Relaxed structures from a DFT study of a free-standing 1.76 nm thick (11-20) film of TaN (P-6m2); 12 atomic layers

They can include metastable forms, forms that only their symmetry keeps from distorting, and reference structures, such as a clean host or a free molecule. Many lattices were held, and may come from another functional.

A film (12 N and 12 Ta atoms), relaxed in PBEsol:
24
Lattice="2.8862 0 0 0 5.0874 0 0 0 31.2" pbc="T T F"
N 1.443 0.983 7.725
Ta 0 2.442 7.662
Ta 0 0.008 8.992
N 1.443 3.408 9.018
N 1.443 0.832 10.495
Ta 0 2.539 10.491
Ta 0 5.077 11.944
N 1.443 3.386 11.951
N 1.443 0.844 13.407
Ta 0 2.538 13.411
N 1.443 3.386 14.871
Ta 0 5.081 14.869
N 1.443 0.842 16.329
Ta 0 2.537 16.331
N 1.443 3.388 17.793
Ta 0 5.081 17.789
N 1.443 0.842 19.249
Ta 0 2.534 19.256
N 1.443 3.376 20.705
Ta 0 5.083 20.709
N 1.443 0.864 22.182
Ta 0 2.552 22.208
N 1.443 3.527 23.475
Ta 0 4.986 23.538

A film (12 N and 12 Ta atoms), relaxed in r2SCAN:
24
Lattice="2.8862 0 0 0 5.0874 0 0 0 31.2" pbc="T T F"
Ta 0 2.433 7.589
N 1.443 0.968 7.658
Ta 0 0.009 8.946
N 1.443 3.411 8.951
Ta 0 2.543 10.447
N 1.443 0.837 10.456
N 1.443 3.388 11.921
Ta 0 5.081 11.914
N 1.443 0.846 13.389
Ta 0 2.541 13.393
N 1.443 3.386 14.865
Ta 0 5.083 14.863
N 1.443 0.842 16.335
Ta 0 2.539 16.337
N 1.443 3.389 17.811
Ta 0 5.084 17.807
N 1.443 0.845 19.279
Ta 0 2.537 19.286
N 1.443 3.381 20.744
Ta 0 0 20.753
N 1.443 0.867 22.249
Ta 0 2.553 22.254
N 1.443 3.511 23.542
Ta 0 4.976 23.611

A film (12 N and 12 Ta atoms, net moment 2.2 μB), relaxed in r2SCAN:
24
Lattice="2.8862 0 0 0 5.0874 0 0 0 31.2" pbc="T T F"
N 1.443 0.96 7.646
Ta 0 2.44 7.59
Ta 0 0.009 8.942
N 1.443 3.409 8.971
N 1.443 0.834 10.453
Ta 0 2.546 10.451
N 1.443 3.39 11.92
Ta 0 5.082 11.915
N 1.443 0.846 13.391
Ta 0 2.54 13.393
N 1.443 3.387 14.864
Ta 0 5.083 14.863
N 1.443 0.843 16.336
Ta 0 2.539 16.337
N 1.443 3.39 17.809
Ta 0 5.083 17.807
N 1.443 0.846 19.28
Ta 0 2.538 19.285
Ta 0 0.002 20.749
N 1.443 3.378 20.747
N 1.443 0.865 22.229
Ta 0 2.553 22.258
N 1.443 3.504 23.554
Ta 0 4.983 23.61
